Relaxed structures: amorphous Hf0.8Ba0.2O1.1N0.47 on GaN

The learned potential PET-MAD made the insulator by melting and quenching. DFT then relaxed each cell, the stacks only partly.

A cell of the glass alone (Ba8Hf31N18O43), relaxed in r2SCAN:
100
Lattice="11.3668 0.1743 -0.4844 0.1743 11.606 0.271 -0.4844 0.271 11.3334" pbc="T T T"
O 9.704 0.892 0.004
O 10.495 3.641 0.003
O 6.943 1.243 0.273
N 7.717 3.785 0.281
O 4.075 6.772 0.342
O 3.98 10.434 0.372
N 1.508 1.126 0.504
N 7.21 6.371 0.465
N 2.291 4.083 0.603
O 10.101 6.625 0.741
Hf 5.723 11.366 0.848
Hf 8.821 2.247 1.105
Hf 3.263 2.125 1.195
Hf 3.063 8.61 1.343
O 7.191 10.057 1.312
N 5.047 3.728 1.385
O 1.525 9.902 1.393
Hf 3.644 5.328 1.614
Hf 6.576 8.055 1.593
O 1.999 6.877 1.696
O 4.559 0.769 2.018
Hf 0.649 3.595 2.029
Hf 6.811 4.83 1.985
O 10.652 2.421 2.258
O 4.906 9.009 2.374
O 5.496 6.33 2.579
Hf 9.873 6.443 2.682
O 8.163 1.563 2.844
O 2.139 2.516 2.958
N 8.694 4.816 3.049
O 8.131 7.914 3.009
Ba 9.087 10.527 3.041
N 0.27 5.138 3.269
O 11.13 8.007 3.469
O 2.681 8.52 3.549
Ba 1.481 11.482 3.458
O 3.184 5.403 3.723
Hf 1.504 6.722 3.705
O 6.267 4.309 3.997
Hf 9.888 2.16 4.127
O 10.36 0.315 4.208
Ba 5.701 1.574 4.256
Hf 4.404 9.073 4.383
Hf 4.851 5.596 4.819
O 3.865 10.911 4.848
O 6.819 10.141 4.914
Hf 7.921 4.541 5.053
N 5.717 7.518 5.139
Hf 7.794 8.196 5.143
O 9.602 9.219 5.419
N 8.46 2.681 5.583
Ba 2.343 3.212 5.579
O 8.721 6.407 5.699
O 1.301 6.761 5.777
O -0.055 2.498 5.93
O 4.812 3.77 5.871
Hf 0.156 8.59 5.993
O 1.229 10.285 6.119
O 3.377 8.636 6.263
O 3.836 1.005 6.604
N 3.996 6.02 6.748
Ba 10.687 0.352 6.85
Hf 3.189 10.738 6.829
Hf 6.788 10.452 6.93
N 7.178 4.572 7.059
Hf 5.19 7.873 7.244
N 7.383 8.51 7.191
Ba 10.743 4.485 7.265
N 7.608 0.386 7.453
Hf 7.713 2.433 7.537
Hf 2.345 6.98 7.549
Hf 5.122 4.525 7.772
Hf 7.895 6.426 7.757
N 4.99 9.99 7.759
O 0.566 8.1 7.865
O 3.284 3.234 8.114
Hf 4.014 1.309 8.648
O 9.352 2.542 8.582
N 6.056 6.465 8.565
O 5.883 2.669 8.769
O 1.636 5.579 8.82
O 3.738 7.852 8.895
N 2.699 11.338 8.948
N 9.215 6.08 9.185
O 0.645 2.97 9.426
O 11.101 11.815 9.685
Hf 2.347 3.909 9.823
Hf 3.96 9.803 9.757
O 4.437 4.838 9.909
O 5.317 11.516 10.082
Hf 10.711 2.123 10.193
Ba 8.041 11.143 10.234
Hf 5.173 6.793 10.358
N 3.591 2.185 10.596
Ba 0.266 7.173 10.556
O 2.069 9.102 10.63
Hf 5.463 3.208 10.922
O 5.399 8.792 10.912
Hf 8.572 5.583 11.008
Hf 1.507 11.23 11.014

A cell of the glass alone (Ba8Hf31N18O43), relaxed in r2SCAN:
100
Lattice="11.8036 -0.0074 0.0591 -0.0074 11.689 -0.0142 0.0591 -0.0142 11.4827" pbc="T T T"
N 5.113 7.674 0.055
N 11.388 2.355 0.378
Hf 9.488 7.321 0.522
Hf 10.316 3.994 0.914
Hf 5.224 0.389 0.988
Hf 1.659 10.11 0.988
O 8.83 0.381 1.061
Hf 7.707 2.284 1.111
O 11.352 10.786 1.108
Hf 6.414 5.814 1.185
O 6.218 10.13 1.199
O 11.331 7.874 1.395
Hf 0.974 6.502 1.528
O 3.662 10.716 1.495
O 4.309 2.033 1.629
O 4.417 5.185 1.641
N 2.668 8.194 1.552
Hf 4.709 8.741 1.776
N 8.808 9.157 1.752
Hf 10.653 1.111 1.88
O 6.643 3.801 1.907
O 8.416 6.027 2.011
O 11.697 4.881 2.051
N 9.367 2.728 2.284
O 6.617 0.869 2.35
Hf 7.926 10.829 2.614
O 5.933 7.223 2.7
Hf 10.659 9.403 2.796
Hf 4.695 3.776 2.904
O 0.985 9.775 3.06
O 0.146 1.337 3.264
Ba 2.647 0.862 3.45
O 1.284 6.716 3.55
N 9.786 11.146 3.551
O 3.034 3.316 3.744
O 4.37 8.914 3.895
Hf 8.62 6.724 3.961
Hf 2.296 8.36 3.951
Ba 0.635 3.757 4.218
O 10.073 8.078 4.22
O 5.631 4.888 4.347
O 6.834 10.506 4.316
Hf 5.402 6.84 4.667
Ba 8.18 2.989 4.767
Hf 11.132 0.381 5.033
N 9.281 5.32 5.194
O 3.44 6.815 5.341
N 7.262 7.182 5.432
Hf 5.174 10.228 5.378
O 3.585 11.3 5.467
N 1.198 1.118 5.76
N 1.73 8.938 5.802
O 9.93 1.553 5.933
Ba 11.691 6.609 5.862
Ba 8.569 9.619 6.351
O 5.009 8.565 6.501
Hf 1.716 11.012 6.616
O 0.988 4.164 6.701
N 11.244 10.811 6.683
Hf 8.413 6.03 6.959
Hf 2.873 7.782 7.041
O 5.988 10.931 7.268
O 9.693 7.396 7.395
Hf 1.31 2.389 7.461
Hf 10.336 0.604 7.929
O 8.395 0.203 8.04
O 1.366 6.979 7.952
O 3.102 9.683 8.038
O 9.061 4.519 8.237
O 6.724 5.563 8.22
Hf 5.169 9.444 8.346
N 1.761 0.318 8.431
N 11.366 2.236 8.515
O 6.754 2.381 8.654
Ba 11.526 8.874 8.819
O 4.141 7.399 8.971
Hf 6.775 0.439 9.119
Ba 0.053 4.983 9.116
N 6.747 8.528 9.136
O 1.921 2.826 9.434
Hf 7.576 3.982 9.398
Hf 5.939 6.735 9.67
Hf 2.801 10.962 9.708
O 4.898 11.041 9.772
N 10.906 11.498 9.766
Hf 0.487 1.4 10.155
O 7.79 10.915 10.433
N 9.455 8.772 10.599
N 1.923 9.294 10.598
O 6.094 4.891 10.723
Hf 3.045 7.583 10.922
Ba 3.587 3.718 11.04
Hf 7.297 9.041 11.03
O 6.37 1.355 11.116
O 8.565 3.419 11.12
O 10.391 5.68 11.226
O 7.6 6.917 11.243
Hf 9.774 10.69 11.163
O 1.99 0.232 11.328
N 1.951 5.981 11.251

A cell of the glass alone (Ba8Hf31N18O43), relaxed in r2SCAN:
100
Lattice="11.2354 0.2803 -0.3149 0.2803 11.5339 -0.1864 -0.3149 -0.1864 11.5681" pbc="T T T"
Hf 8.111 2.858 -0.253
Ba 8.257 10.12 -0.283
Ba 6.279 6.22 0.035
O 9.421 1.137 0.281
Hf 1.193 9.407 0.48
O 8.623 4.711 0.602
Hf 2.02 1.686 0.652
Hf 1.77 5.362 0.699
Hf 10.027 6.865 0.88
O 2.511 3.623 1.185
Ba 4.894 10.531 1.221
N 10.728 8.781 1.308
O 6.789 8.677 1.389
O 2.797 6.689 1.693
O 7.933 2.541 1.803
O 0.363 1.911 1.892
Ba 5.154 2.641 1.998
N 2.563 9.51 2.144
Hf 9.832 1.605 2.286
O 6.24 5.151 2.31
O 0.402 5.504 2.371
O 2.848 0.89 2.454
Hf 8.231 4.436 2.631
N 9.035 6.438 2.732
O 0.395 11.234 2.922
O 9.146 11.539 2.868
Hf 7.606 7.921 3.007
Hf 10.535 9.787 3.209
Hf 2.454 7.808 3.339
O 9.793 3.293 3.496
Hf 2.277 11.092 3.495
O 5.867 0.431 3.622
Ba 1.439 3.047 3.799
Hf 10.893 6.464 3.852
N 8.685 9.254 4.01
O 3.93 4.06 4.065
Hf 5.54 5.439 4.234
N 0.633 7.941 4.287
Hf 7.715 11.153 4.29
O 7.166 4.177 4.404
N 6.233 7.458 4.387
N 3.643 6.815 4.822
O 3.134 9.489 4.801
O 1.023 5.136 5.327
O 2.321 0.7 5.404
O 0.14 10.348 5.397
Hf 4.814 8.334 5.541
O 9.877 6.19 5.602
Hf 3.133 5.018 5.841
Ba 5.057 1.988 5.86
O 6.499 10.227 5.944
N 8.238 0.683 6.047
Ba 8.758 3.552 6.149
N 5.179 4.873 6.286
Ba 8.185 7.9 6.539
Hf 1.693 9.316 6.473
Hf 10.415 11.619 6.605
O 2.775 3.078 6.77
O -0.145 1.769 7.107
Hf 0.193 5.899 7.221
O 5.713 7.536 7.154
Hf 1.879 1.24 7.304
Hf 7.483 11.128 7.464
N 0.868 7.853 7.553
N 9.47 10.114 7.602
N 2.359 5.631 7.675
N 3.388 9.009 7.817
N 1.206 10.835 7.867
N 10.687 4.779 8.14
Hf 5.578 5.561 8.102
O 6.077 1.17 8.17
O 7.511 5.529 8.436
O 9.918 7.258 8.476
O 3.345 0.6 8.634
Hf 10.829 8.995 8.652
O 9.725 1.053 8.783
Hf 10.757 2.881 8.769
Hf 5.169 8.749 8.815
O 6.961 9.664 8.791
O 4.624 3.737 8.927
Hf 2.679 4.042 8.869
O 1.549 2.452 9.017
Hf 2.572 7.218 9.034
Hf 2.677 10.559 9.415
Hf 9.263 5.592 9.547
N 4.611 6.915 9.479
O 8.953 3.492 9.768
Hf 5.082 1.746 9.914
N 1.503 8.442 10.292
O 4.42 9.94 10.276
O 2.308 5.348 10.387
O 10.385 10.022 10.442
Hf 10.476 0.472 10.521
O 6.596 0.892 10.854
O 0.123 2.028 10.946
O 8.451 6.996 10.929
O 10.847 5.763 11.019
O 5.947 3.311 11.053
N 1.502 11.1 11.193
O 3.632 1.405 11.349

A cell of the glass alone (Ba8Hf31N18O43), relaxed in r2SCAN:
100
Lattice="11.7692 -0.2928 0.029 -0.2928 10.7206 0.0007 0.029 0.0007 12.0045" pbc="T T T"
N 0.875 8.139 0.331
O 1.114 1.557 0.63
N 6.737 6.451 0.579
O 9.234 7.024 0.599
Hf 0.634 10.279 0.565
Ba 10.54 2.632 0.73
N 10.47 9.7 0.983
Hf 5.013 5.437 1.4
N 2.85 5.73 1.434
Hf 2.715 7.982 1.411
O 5.708 3.543 1.499
Hf 10.978 7.202 1.46
O 4.725 7.829 1.761
O 7.971 9.212 1.974
O 2.082 10.013 2.015
N 11.53 5.429 2.224
Ba 3.478 1.942 2.387
Hf 7.764 6.84 2.388
N 8.527 4.885 2.74
Hf 9.692 9.745 2.913
O 7.503 1.69 3.03
Hf 1.581 5.369 3.035
O 10.152 1.333 3.103
O 6.004 5.604 3.108
Hf 6.893 3.57 3.25
N 9.94 7.626 3.322
O 1.75 7.709 3.303
N 1.72 3.352 3.554
Hf 10.116 5.391 3.836
Ba 5.894 9.748 3.754
O -0.053 10.712 3.915
Hf 1.639 9.574 4.089
Hf 11.707 2.064 4.222
O 5.151 2.964 4.244
O 7.187 7.603 4.249
O 3.412 10.277 4.481
Hf 8.675 1.331 4.747
O 11.223 3.97 4.65
N 9.021 9.991 4.897
O 2.298 5.632 5.001
O 7.574 3.233 5.294
Ba 4.932 6.025 5.36
Hf 8.781 7.942 5.423
O 9.333 6.015 5.61
Hf 2.143 3.764 5.708
O 7.011 0.692 5.783
O 1.175 1.936 5.812
N 10.349 1.697 5.904
Hf 5.809 2.263 6.025
Hf 10.97 10.175 5.998
N 1.285 9.661 6.196
N 4.886 8.443 6.351
O 3.897 3.512 6.556
Hf 3.466 9.837 6.592
O 10.479 8.304 6.652
O 4.397 0.961 6.923
Ba 0.827 6.934 6.916
O 0.992 4.222 7.302
O 8.042 8.344 7.335
Hf 11.667 2.123 7.502
Ba 8.479 4.573 7.536
O 6.086 6.016 7.723
N 11.25 0.122 7.92
Hf 6.127 8.137 7.896
O 6.043 2.797 8.008
Hf 3.989 2.513 8.39
Ba 8.467 0.544 8.504
O 10.595 6 8.485
Hf 0.953 10.337 8.537
N 2.85 9.306 8.612
O 1.911 1.771 8.695
Hf 9.875 7.973 8.716
O 10.457 3.089 8.757
O 5.89 9.975 8.78
N 0.066 8.647 9.216
N 3.806 4.173 9.515
Hf 5.433 5.382 9.539
Hf 11.486 4.643 9.686
O 8.405 6.808 9.675
O 5.397 7.528 9.745
Hf 4.229 9.92 9.889
N 1.48 6.101 10.045
O 9.095 9.357 10.047
O 4.151 1.187 10.105
O 6.996 4.451 10.391
Hf 1.644 8.055 10.384
O 1.283 10.625 10.657
O 0.942 3.574 10.755
Hf 2.11 1.947 10.875
O 10.107 4.731 11.124
Hf 2.71 4.893 11.21
Hf 8.357 5.763 11.252
O 4.546 5.839 11.395
Ba 6.325 2.137 11.477
N 3.513 8.707 11.472
O 8.741 1.019 11.587
O 6.465 9.652 11.628
Hf 5.5 7.952 11.805
Hf 8.551 9.841 11.899
O 3.323 3.043 12.001

A cell of the glass alone (Ba8Hf31N18O43), relaxed in r2SCAN:
100
Lattice="11.3904 -0.1002 -0.1781 -0.1002 11.2516 -0.3982 -0.1781 -0.3982 11.7345" pbc="T T T"
N 10.891 9.77 -0.373
N 0.245 6.656 0.036
O 8.551 6.437 0.113
O 2.192 0.133 0.183
O 4.862 1.348 0.458
O 8.38 9.039 0.521
Hf 9.249 10.828 0.466
Hf 0.3 4.632 0.745
O 1.97 8.667 0.842
N 9.939 3.594 0.94
Hf 8.198 4.668 0.97
N 2.643 5.954 1.1
Hf 4.797 6.043 1.054
Ba 5.494 9.794 1.052
Hf 3.061 1.971 1.427
Hf 1.107 10.535 1.435
O 7.52 0.435 1.527
O 1.562 3.31 1.565
O 6.374 4.679 1.889
O 6.304 7.382 1.867
Hf 8.322 7.68 2.104
O 10.429 7.875 2.059
Hf 1.035 7.467 2.208
O 10.705 0.011 2.272
N 3.944 3.246 2.702
O 0.445 5.42 2.66
O 8.464 5.822 2.795
N 2.424 0.615 2.866
Hf 2.553 4.876 2.937
N 4.372 5.983 3.164
O 1.348 9.423 3.18
O 4.268 9.646 3.19
Hf 6.298 5.609 3.677
Ba 10.336 2.146 3.799
O 8.183 8.701 3.826
O 2.048 6.849 3.917
Hf 3.922 7.892 4.077
Hf 2.905 10.831 4.146
O 7.868 2.773 4.235
Ba 7.128 0.305 4.367
Ba 10.67 9.67 4.491
Hf 4.255 2.989 4.616
Ba 10.63 5.761 4.702
O 5.739 4.275 5.125
N 5.695 7.602 5.073
N 2.472 3.686 5.254
O 7.845 5.755 5.302
O 9.333 0.309 5.387
N 4.103 1.134 5.53
Hf 7.71 7.72 5.57
N 3.318 9.087 5.67
O 9.761 3.674 5.932
Hf 7.661 3.767 5.892
O 9.697 7.784 6.133
O 1.627 0.012 6.172
O 6.101 10.713 6.368
Hf 2.132 2.081 6.615
O 1.108 7.96 6.703
Hf 5.153 8.933 6.709
O 6.648 2.275 7.025
Ba 2.557 5.906 7.062
Hf 1.889 9.779 7.208
O 7.165 8.437 7.307
Hf 5.124 1.014 7.422
Hf 10.851 7.655 7.727
N 0.527 2.596 7.753
Hf 10.302 3.788 7.826
O -0.165 5.688 7.769
Ba 8.977 -0.188 7.927
O 8.133 4.529 7.898
O 3.939 10.237 8.032
O 4.664 7.502 8.121
N -0.158 9.779 8.12
N 3.37 2.156 8.234
O 5.572 4.34 8.835
N 9.106 2.342 8.862
Hf 7.13 2.996 9.003
Ba 7.015 6.528 9.157
O 1.994 0.082 9.273
O 9.59 7.356 9.365
N 5.758 1.273 9.578
Hf 1.161 1.992 9.593
N 1.895 8.347 9.608
O 2.604 5.229 9.676
Hf 3.893 8.447 9.657
Hf 3.931 3.769 9.784
Hf 0.568 10.118 10.021
Hf 3.887 0.444 10.226
O 11.135 0.713 10.3
O -0.023 3.424 10.527
O 4.765 10.01 10.462
Hf 9.627 2.093 10.773
O 2.825 2.225 10.865
O 8.543 0.306 11.007
N 7.497 2.918 11.132
Hf 1.961 6.658 11.113
O 4.225 7.207 11.237
Hf 9.914 7.43 11.292
O 4.782 4.251 11.446
Hf 6.629 1.144 11.566

A cell of the glass alone (Ba8Hf31N18O43), relaxed in r2SCAN:
100
Lattice="11.462 -0.1528 -0.1333 -0.1528 11.6144 0.158 -0.1333 0.158 11.554" pbc="T T T"
Hf 3.97 6.503 0.156
Hf 1.316 8.895 0.312
Hf 9.278 0.305 0.619
Hf 6.637 9.551 0.604
O 3.677 4.399 0.898
O 8.147 8.033 0.925
N 11.257 0.701 1.031
O 6.895 3.906 0.978
O 2.563 7.608 1.103
O 11.038 8.147 1.335
O 10.526 3.632 1.411
O 1.683 10.613 1.411
N 8.418 1.569 1.783
O 5.261 6.212 1.775
O 9.294 10.19 2.074
Hf 5.275 4.211 2.242
Hf 8.604 3.74 2.285
O 6.196 10.007 2.437
Hf 11.27 10.482 2.431
Hf 9.296 7.796 2.619
Ba 3.886 11.26 2.638
Hf 11.141 1.983 2.702
O 4.413 2.329 2.69
Ba 0.552 5.82 2.734
N 9.181 5.828 2.753
O 6.896 3.674 3.467
N 10.812 0.225 3.74
N 1.455 2.156 3.767
O 9.765 3.031 3.911
Ba 8.074 0.043 4.03
Ba 5.667 7.998 3.987
N 1.13 10.081 4.107
O 4.533 4.552 4.247
O 10.943 7.616 4.24
O 8.222 8.061 4.31
Hf 3.356 2.55 4.399
O 2.324 6.913 4.694
O 3.238 0.519 4.849
Hf 1.123 0.235 4.888
Hf 9.38 6.522 5.196
Hf 6.449 3.567 5.396
Hf 1.296 8.514 5.442
N 8.073 4.947 5.617
O 5.665 10.474 5.567
O 10.943 5.11 5.709
Hf 3.557 5.724 5.687
O 4.939 2.197 5.818
Hf 9.584 3.437 5.849
O 2.474 3.893 5.839
N 7.891 2.205 5.972
O 2.937 9.517 6.12
O 4.94 6.987 6.344
Hf 4.075 11.022 6.524
O -0.097 2.748 6.851
O 0.715 11.392 7.05
N 8.893 7.092 7.075
Hf 0.984 4.619 7.161
N 5.663 4.456 7.305
N 0.677 8.355 7.534
Ba 7.184 9.263 7.479
O 3.135 1.197 7.584
Hf 7.644 5.406 7.583
N 2.701 5.83 7.601
O 8.653 0.093 7.694
Hf 4.606 2.664 7.847
Hf 1.176 1.592 7.94
Hf 7.942 1.961 7.976
N 8.796 3.849 8.201
Hf 4.721 6.382 8.421
Hf 10.305 7.381 8.426
O 4.752 10.363 8.355
O 6.106 1.6 8.491
O 0.037 5.779 8.584
O 6.621 6.881 8.71
Hf 0.584 10.051 8.715
O 1.581 3.428 8.803
N 10.004 9.432 8.922
Hf 1.767 7.002 9.048
N 0.137 0.661 9.383
N 3.578 7.793 9.533
Hf 9.455 11.336 9.485
O 4.241 2.838 9.799
Hf 4.04 9.764 10.064
O 8.86 1.479 10.233
O 4.653 5.421 10.228
O 9.355 7.033 10.196
O 0.438 8.171 10.222
Ba 10.625 3.647 10.292
N 2.068 10.369 10.307
Hf 2.85 3.89 10.661
O 1.977 5.745 10.685
N 8.122 10.427 10.948
Hf 9.542 8.825 11.135
Ba 6.15 1.825 11.183
Ba 7.13 6.162 11.205
Hf 1.09 0.493 11.262
O 10.924 10.312 11.328
O 1.861 2.308 11.352
O 5.246 8.328 11.416
O 5.039 10.966 11.436
